Relaxed structures: P-4m2 AlGaAs2(100) [zincblende (110)] on Fd-3m La2Zr2O7(110)

4 cells of AlGaAs2(100) on 1 of La2Zr2O7(110), with [010] along [1-10]; the film is strained by −4.6% and −4.9% in the plane and +3.2% along its normal. The learned potential PET-MAD placed the film on the substrate, for up to three pairs of terminations. DFT then relaxed up to 6 Å on each side of the interface, with the rest of the substrate held and the rest of the film rigid, and the same atoms of each slab alone.

The interface (24 Al, 48 As, 24 Ga, 20 La, 70 O and 20 Zr atoms), relaxed in r2SCAN+rVV10:
206
Lattice="7.6252 0 0 0 10.7837 0 0 0 57.6" pbc="T T F"
O 1.7 8.136 6.629
O 5.925 8.134 6.635
La 3.809 9.623 6.857
Zr 0 9.255 6.955
O 1.493 0.008 7.182
O 6.132 0.007 7.181
O 3.814 0.68 8.503
La 1.927 6.744 8.635
La 5.697 6.744 8.629
O 0 2.134 8.723
O 3.813 5.228 8.712
O 3.81 8.34 8.668
Zr 1.81 1.202 8.798
Zr 5.815 1.199 8.797
O 0 5.549 8.781
O 0.003 8.571 8.788
O 2.254 2.711 10.174
O 5.368 2.712 10.17
O 1.597 10.747 10.32
O 6.027 10.748 10.322
Zr 3.811 4.118 10.481
La 7.624 4.053 10.475
La 3.812 9.314 10.71
Zr 0 9.361 10.701
O 2.242 5.39 10.985
O 5.381 5.387 10.99
O 1.597 8.108 10.963
O 6.028 8.105 10.958
O 3.813 0 12.52
La 1.906 1.348 12.52
La 5.719 1.348 12.52
O 0 2.696 12.52
O 3.813 3.158 12.52
O 0 5.854 12.52
Zr 1.906 6.74 12.52
Zr 5.719 6.74 12.52
O 3.813 7.626 12.52
O 0 10.322 12.52
O 2.233 5.392 14.1
O 5.392 5.392 14.1
O 1.579 8.088 14.1
O 6.046 8.088 14.1
La 0 4.044 14.426
Zr 3.813 4.044 14.426
Zr 0 9.436 14.426
La 3.813 9.436 14.426
O 1.579 0 14.753
O 6.046 0 14.753
O 2.233 2.696 14.753
O 5.392 2.696 14.753
O 3.813 0.462 16.333
Zr 1.906 1.348 16.333
Zr 5.719 1.348 16.333
O 0 2.234 16.333
O 3.813 4.93 16.333
O 0 5.392 16.333
La 1.906 6.74 16.333
La 5.719 6.74 16.333
O 3.813 8.088 16.333
O 0 8.55 16.333
O 1.579 0 17.912
O 6.046 0 17.912
O 2.233 2.696 17.912
O 5.392 2.696 17.912
La 0 4.044 18.239
Zr 3.813 4.044 18.239
Zr 0 9.436 18.239
La 3.813 9.436 18.239
O 2.233 5.392 18.566
O 5.392 5.392 18.566
O 1.579 8.088 18.566
O 6.046 8.088 18.566
O 3.813 0 20.145
La 1.906 1.348 20.145
La 5.719 1.348 20.145
O 0 2.696 20.145
O 3.813 3.158 20.145
O 0 5.854 20.145
Zr 1.906 6.74 20.145
Zr 5.719 6.74 20.145
O 3.813 7.626 20.145
O 0 10.322 20.145
O 2.249 5.421 21.708
O 5.388 5.426 21.717
O 1.574 8.116 21.702
O 6.042 8.1 21.731
La 3.796 9.288 21.971
Zr 0 9.364 22.027
La 0.012 4.091 22.128
Zr 3.814 4.119 22.133
O 1.622 10.773 22.327
O 5.999 10.772 22.322
O 2.219 2.747 22.385
O 5.415 2.748 22.378
Zr 1.825 1.292 23.806
Zr 5.802 1.294 23.797
O 0.003 2.195 23.949
O 3.82 5.155 23.935
O 0.013 5.56 23.864
La 5.687 6.665 24.049
O 3.804 8.219 24.011
O 0.006 8.55 23.99
O 3.815 0.893 24.171
La 1.967 6.627 24.165
O 1.549 10.704 25.263
O 6.086 10.704 25.255
Zr 0.002 9.465 25.776
La 3.821 9.749 25.807
O 1.697 8.272 26.365
O 5.936 8.281 26.363
As 3.811 5.956 27.679
As 0.005 5.766 27.798
As 0.002 0.733 27.934
Al 1.83 7.319 27.876
Al 5.799 7.312 27.86
As 3.816 0.975 28.013
Al 1.827 2.048 28.613
Al 5.803 2.05 28.612
Ga 3.814 5.088 29.947
As 1.903 8.813 29.923
As 5.728 8.805 29.917
Ga 3.818 10.261 30.029
Ga 0.004 5.092 30.091
Ga 0 10.263 30.091
As 1.906 3.666 30.299
As 5.724 3.668 30.297
As 0.003 0.809 32.142
As 3.818 0.767 32.122
As 3.817 6.258 32.131
Al 1.93 7.71 32.122
Al 5.702 7.711 32.12
Al 1.929 2.222 32.224
Al 5.705 2.225 32.223
As 0.004 6.316 32.188
As 1.91 3.542 34.233
As 5.723 3.542 34.233
Ga 0.003 4.968 34.233
Ga 3.816 4.968 34.233
As 1.91 8.934 34.233
As 5.723 8.934 34.233
Ga 0.003 10.36 34.233
Ga 3.816 10.36 34.233
As 0.005 0.868 36.296
As 3.818 0.868 36.296
Al 1.911 2.279 36.296
Al 5.724 2.279 36.296
As 0.005 6.26 36.296
As 3.818 6.26 36.296
Al 1.911 7.671 36.296
Al 5.724 7.671 36.296
As 1.91 3.542 38.359
As 5.723 3.542 38.359
Ga 0.003 4.968 38.359
Ga 3.816 4.968 38.359
As 1.91 8.934 38.359
As 5.723 8.934 38.359
Ga 0.003 10.36 38.359
Ga 3.816 10.36 38.359
As 0.005 0.868 40.422
As 3.818 0.868 40.422
Al 1.911 2.279 40.422
Al 5.724 2.279 40.422
As 0.005 6.26 40.422
As 3.818 6.26 40.422
Al 1.911 7.671 40.422
Al 5.724 7.671 40.422
As 1.91 3.542 42.485
As 5.723 3.542 42.485
Ga 0.003 4.968 42.485
Ga 3.816 4.968 42.485
As 1.91 8.934 42.485
As 5.723 8.934 42.485
Ga 0.003 10.36 42.485
Ga 3.816 10.36 42.485
As 0.005 0.868 44.548
As 3.818 0.868 44.548
Al 1.911 2.279 44.548
Al 5.724 2.279 44.548
As 0.005 6.26 44.548
As 3.818 6.26 44.548
Al 1.911 7.671 44.548
Al 5.724 7.671 44.548
As 1.913 3.508 46.644
As 5.726 3.508 46.644
Ga 0.007 4.943 46.571
Ga 3.82 4.943 46.571
As 1.913 8.899 46.644
As 5.726 8.899 46.644
Ga 0.007 10.335 46.571
Ga 3.82 10.335 46.571
As 0.008 0.863 48.612
As 3.821 0.863 48.612
As 0.008 6.255 48.612
As 3.821 6.255 48.612
Al 1.915 2.291 48.794
Al 5.728 2.291 48.794
Al 1.915 7.683 48.794
Al 5.728 7.683 48.794
Ga 0.002 4.529 50.265
Ga 3.815 4.529 50.265
Ga 0.002 9.921 50.265
Ga 3.815 9.921 50.265
As 1.909 3.347 51.019
As 5.722 3.347 51.019
As 1.909 8.739 51.019
As 5.722 8.739 51.019

The strained slab of P-4m2 AlGaAs2(100) [zincblende (110)] alone (24 Al, 48 As and 24 Ga atoms), relaxed in r2SCAN+rVV10:
96
Lattice="7.6252 0 0 0 10.7837 0 0 0 38.4" pbc="T T F"
As 0.016 0.637 7.549
As 3.829 0.637 7.549
As 0.016 6.029 7.549
As 3.829 6.029 7.549
Al 1.922 1.856 8.257
Al 5.735 1.856 8.257
Al 1.922 7.248 8.257
Al 5.735 7.248 8.257
Ga 0.017 5.011 9.802
Ga 3.83 5.011 9.802
Ga 0.017 10.403 9.802
Ga 3.83 10.403 9.802
As 1.923 3.562 9.942
As 5.736 3.562 9.942
As 1.923 8.954 9.942
As 5.736 8.954 9.942
As 0.018 0.843 11.945
As 3.83 0.843 11.945
As 0.018 6.235 11.945
As 3.83 6.235 11.945
Al 1.924 2.276 12.002
Al 5.737 2.276 12.002
Al 1.924 7.668 12.002
Al 5.737 7.668 12.002
As 1.925 3.558 14.045
As 5.737 3.558 14.045
Ga 0.018 4.984 14.045
Ga 3.831 4.984 14.045
As 1.925 8.95 14.045
As 5.737 8.95 14.045
Ga 0.018 10.376 14.045
Ga 3.831 10.376 14.045
As 0.02 0.884 16.108
As 3.833 0.884 16.108
Al 1.926 2.296 16.108
Al 5.739 2.296 16.108
As 0.02 6.276 16.108
As 3.833 6.276 16.108
Al 1.926 7.687 16.108
Al 5.739 7.687 16.108
As 1.925 3.558 18.171
As 5.737 3.558 18.171
Ga 0.018 4.984 18.171
Ga 3.831 4.984 18.171
As 1.925 8.95 18.171
As 5.737 8.95 18.171
Ga 0.018 10.376 18.171
Ga 3.831 10.376 18.171
As 0.02 0.884 20.234
As 3.833 0.884 20.234
Al 1.926 2.296 20.234
Al 5.739 2.296 20.234
As 0.02 6.276 20.234
As 3.833 6.276 20.234
Al 1.926 7.687 20.234
Al 5.739 7.687 20.234
As 1.925 3.558 22.297
As 5.737 3.558 22.297
Ga 0.018 4.984 22.297
Ga 3.831 4.984 22.297
As 1.925 8.95 22.297
As 5.737 8.95 22.297
Ga 0.018 10.376 22.297
Ga 3.831 10.376 22.297
As 0.02 0.884 24.36
As 3.833 0.884 24.36
Al 1.926 2.296 24.36
Al 5.739 2.296 24.36
As 0.02 6.276 24.36
As 3.833 6.276 24.36
Al 1.926 7.687 24.36
Al 5.739 7.687 24.36
Ga 0.022 4.959 26.383
Ga 3.835 4.959 26.383
Ga 0.022 10.351 26.383
Ga 3.835 10.351 26.383
As 1.928 3.524 26.456
As 5.741 3.524 26.456
As 1.928 8.916 26.456
As 5.741 8.916 26.456
As 0.023 0.879 28.424
As 3.836 0.879 28.424
As 0.023 6.271 28.424
As 3.836 6.271 28.424
Al 1.93 2.308 28.606
Al 5.743 2.308 28.606
Al 1.93 7.699 28.606
Al 5.743 7.699 28.606
Ga 0.017 4.546 30.078
Ga 3.829 4.546 30.078
Ga 0.017 9.938 30.078
Ga 3.829 9.938 30.078
As 1.924 3.363 30.831
As 5.737 3.363 30.831
As 1.924 8.755 30.831
As 5.737 8.755 30.831

The interface (24 Al, 48 As, 24 Ga, 20 La, 70 O and 20 Zr atoms), relaxed in r2SCAN+rVV10:
206
Lattice="7.6252 0 0 0 10.7837 0 0 0 57.6" pbc="T T F"
O 1.7 8.136 6.622
O 5.925 8.134 6.628
Zr 0 9.255 6.948
La 3.809 9.623 6.851
O 1.493 0.008 7.175
O 6.132 0.007 7.174
O 3.814 0.68 8.495
La 1.927 6.744 8.628
La 5.697 6.744 8.622
O 0 2.134 8.716
O 3.813 5.228 8.705
O 3.81 8.34 8.661
Zr 1.81 1.202 8.791
Zr 5.815 1.199 8.79
O 0 5.549 8.774
O 0.003 8.571 8.781
O 2.254 2.711 10.167
O 5.368 2.712 10.163
O 1.597 10.747 10.313
O 6.027 10.748 10.315
Zr 3.811 4.118 10.474
La 7.624 4.053 10.468
La 3.812 9.314 10.703
Zr 0 9.361 10.694
O 2.242 5.39 10.978
O 5.381 5.387 10.983
O 1.597 8.108 10.956
O 6.028 8.105 10.951
O 3.813 0 12.513
La 1.906 1.348 12.513
La 5.719 1.348 12.513
O 0 2.696 12.513
O 3.813 3.158 12.513
O 0 5.854 12.513
Zr 1.906 6.74 12.513
Zr 5.719 6.74 12.513
O 3.813 7.626 12.513
O 0 10.322 12.513
O 2.233 5.392 14.092
O 5.392 5.392 14.092
O 1.579 8.088 14.092
O 6.046 8.088 14.092
La 0 4.044 14.419
Zr 3.813 4.044 14.419
Zr 0 9.436 14.419
La 3.813 9.436 14.419
O 1.579 0 14.746
O 6.046 0 14.746
O 2.233 2.696 14.746
O 5.392 2.696 14.746
O 3.813 0.462 16.326
Zr 1.906 1.348 16.326
Zr 5.719 1.348 16.326
O 0 2.234 16.326
O 3.813 4.93 16.326
O 0 5.392 16.326
La 1.906 6.74 16.326
La 5.719 6.74 16.326
O 3.813 8.088 16.326
O 0 8.55 16.326
O 1.579 0 17.905
O 6.046 0 17.905
O 2.233 2.696 17.905
O 5.392 2.696 17.905
La 0 4.044 18.232
Zr 3.813 4.044 18.232
Zr 0 9.436 18.232
La 3.813 9.436 18.232
O 2.233 5.392 18.559
O 5.392 5.392 18.559
O 1.579 8.088 18.559
O 6.046 8.088 18.559
O 3.813 0 20.138
La 1.906 1.348 20.138
La 5.719 1.348 20.138
O 0 2.696 20.138
O 3.813 3.158 20.138
O 0 5.854 20.138
Zr 1.906 6.74 20.138
Zr 5.719 6.74 20.138
O 3.813 7.626 20.138
O 0 10.322 20.138
O 2.233 5.423 21.71
O 5.376 5.421 21.703
O 1.585 8.099 21.726
O 6.049 8.115 21.694
La 3.825 9.296 21.965
Zr 0 9.361 22.01
Zr 3.808 4.12 22.127
La 7.611 4.093 22.125
O 1.62 10.768 22.314
O 6.01 10.77 22.319
O 2.216 2.746 22.381
O 5.399 2.747 22.39
Zr 1.821 1.283 23.791
Zr 5.801 1.282 23.799
O 7.622 2.192 23.932
O 3.802 5.156 23.934
O 7.609 5.558 23.868
O 3.82 8.218 24
O 7.617 8.556 23.975
O 3.809 0.836 24.133
La 1.936 6.67 24.057
La 5.654 6.63 24.152
O 1.527 10.732 25.278
O 6.086 10.733 25.287
Zr 7.62 9.445 25.762
La 3.804 9.725 25.793
O 1.699 8.283 26.31
O 5.918 8.281 26.321
As 3.814 5.902 27.648
As 7.62 5.749 27.77
As 7.622 0.764 27.927
Ga 1.843 7.263 27.927
Ga 5.778 7.271 27.949
As 3.808 0.974 28.009
Ga 1.826 2.04 28.645
Ga 5.791 2.038 28.647
Al 3.809 5.071 29.932
As 1.901 8.819 29.929
As 5.716 8.829 29.937
Al 3.804 10.281 30.01
Al 7.621 5.07 30.064
Al -0.001 10.274 30.054
As 1.903 3.666 30.314
As 5.715 3.665 30.315
As 3.807 0.756 32.118
As 7.622 0.787 32.13
As 3.807 6.234 32.115
Ga 1.919 7.694 32.12
Ga 5.695 7.693 32.121
Ga 1.917 2.208 32.235
Ga 5.7 2.206 32.234
As 7.62 6.287 32.169
As 1.902 3.55 34.225
As 5.715 3.55 34.225
Al 3.808 4.962 34.225
Al 7.62 4.962 34.225
As 1.902 8.942 34.225
As 5.715 8.942 34.225
Al 3.808 10.354 34.225
Al 7.62 10.354 34.225
As 3.806 0.833 36.288
As 7.619 0.833 36.288
Ga 1.9 2.258 36.288
Ga 5.712 2.258 36.288
As 3.806 6.225 36.288
As 7.619 6.225 36.288
Ga 1.9 7.65 36.288
Ga 5.712 7.65 36.288
As 1.902 3.55 38.351
As 5.715 3.55 38.351
Al 3.808 4.962 38.351
Al 7.62 4.962 38.351
As 1.902 8.942 38.351
As 5.715 8.942 38.351
Al 3.808 10.354 38.351
Al 7.62 10.354 38.351
As 3.806 0.833 40.414
As 7.619 0.833 40.414
Ga 1.9 2.258 40.414
Ga 5.712 2.258 40.414
As 3.806 6.225 40.414
As 7.619 6.225 40.414
Ga 1.9 7.65 40.414
Ga 5.712 7.65 40.414
As 1.902 3.55 42.477
As 5.715 3.55 42.477
Al 3.808 4.962 42.477
Al 7.62 4.962 42.477
As 1.902 8.942 42.477
As 5.715 8.942 42.477
Al 3.808 10.354 42.477
Al 7.62 10.354 42.477
As 3.806 0.833 44.54
As 7.619 0.833 44.54
Ga 1.9 2.258 44.54
Ga 5.712 2.258 44.54
As 3.806 6.225 44.54
As 7.619 6.225 44.54
Ga 1.9 7.65 44.54
Ga 5.712 7.65 44.54
As 1.9 3.519 46.626
As 5.713 3.519 46.626
Al 3.807 4.941 46.576
Al 7.619 4.941 46.576
As 1.9 8.911 46.626
As 5.713 8.911 46.626
Al 3.807 10.333 46.576
Al 7.619 10.333 46.576
As 3.81 0.831 48.626
As 7.622 0.831 48.626
As 3.81 6.223 48.626
As 7.622 6.223 48.626
Ga 1.904 2.277 48.769
Ga 5.717 2.277 48.769
Ga 1.904 7.669 48.769
Ga 5.717 7.669 48.769
Al 3.801 4.511 50.306
Al 7.613 4.511 50.306
Al 3.801 9.903 50.306
Al 7.613 9.903 50.306
As 1.896 3.3 51.017
As 5.708 3.3 51.017
As 1.896 8.691 51.017
As 5.708 8.691 51.017

The strained slab of P-4m2 AlGaAs2(100) [zincblende (110)] alone (24 Al, 48 As and 24 Ga atoms), relaxed in r2SCAN+rVV10:
96
Lattice="7.6252 0 0 0 10.7837 0 0 0 38.4" pbc="T T F"
As 3.8 0.662 7.552
As 7.613 0.661 7.552
As 3.801 6.054 7.552
As 7.614 6.053 7.551
Ga 1.894 1.859 8.296
Ga 5.707 1.859 8.296
Ga 1.895 7.251 8.296
Ga 5.708 7.251 8.296
Al 3.801 5.005 9.786
Al 7.614 5.005 9.785
Al 3.801 10.397 9.786
Al 7.614 10.396 9.785
As 1.895 3.568 9.963
As 5.707 3.568 9.963
As 1.895 8.96 9.962
As 5.707 8.96 9.963
As 3.801 0.824 11.933
As 7.614 0.823 11.933
As 3.801 6.216 11.933
As 7.614 6.215 11.933
Ga 1.895 2.26 12.01
Ga 5.708 2.26 12.01
Ga 1.895 7.652 12.01
Ga 5.707 7.651 12.01
As 1.895 3.569 14.037
As 5.707 3.569 14.037
Al 3.801 4.981 14.037
Al 7.613 4.981 14.037
As 1.895 8.961 14.037
As 5.707 8.961 14.037
Al 3.801 10.373 14.037
Al 7.613 10.373 14.037
As 3.799 0.852 16.1
As 7.612 0.852 16.1
Ga 1.893 2.277 16.1
Ga 5.705 2.277 16.1
As 3.799 6.244 16.1
As 7.612 6.244 16.1
Ga 1.893 7.669 16.1
Ga 5.705 7.669 16.1
As 1.895 3.569 18.163
As 5.707 3.569 18.163
Al 3.801 4.981 18.163
Al 7.613 4.981 18.163
As 1.895 8.961 18.163
As 5.707 8.961 18.163
Al 3.801 10.373 18.163
Al 7.613 10.373 18.163
As 3.799 0.852 20.226
As 7.612 0.852 20.226
Ga 1.893 2.277 20.226
Ga 5.705 2.277 20.226
As 3.799 6.244 20.226
As 7.612 6.244 20.226
Ga 1.893 7.669 20.226
Ga 5.705 7.669 20.226
As 1.895 3.569 22.289
As 5.707 3.569 22.289
Al 3.801 4.981 22.289
Al 7.613 4.981 22.289
As 1.895 8.961 22.289
As 5.707 8.961 22.289
Al 3.801 10.373 22.289
Al 7.613 10.373 22.289
As 3.799 0.852 24.352
As 7.612 0.852 24.352
Ga 1.893 2.277 24.352
Ga 5.705 2.277 24.352
As 3.799 6.244 24.352
As 7.612 6.244 24.352
Ga 1.893 7.669 24.352
Ga 5.705 7.669 24.352
As 1.893 3.538 26.438
As 5.706 3.538 26.438
Al 3.8 4.96 26.388
Al 7.612 4.96 26.388
As 1.893 8.93 26.438
As 5.706 8.93 26.438
Al 3.8 10.352 26.388
Al 7.612 10.352 26.388
As 3.803 0.85 28.438
As 7.615 0.85 28.438
As 3.803 6.242 28.438
As 7.615 6.242 28.438
Ga 1.897 2.296 28.581
Ga 5.71 2.296 28.581
Ga 1.897 7.688 28.581
Ga 5.71 7.688 28.581
Al 3.794 4.53 30.118
Al 7.606 4.53 30.118
Al 3.794 9.922 30.118
Al 7.606 9.922 30.118
As 1.889 3.319 30.829
As 5.701 3.319 30.829
As 1.889 8.71 30.829
As 5.701 8.71 30.829
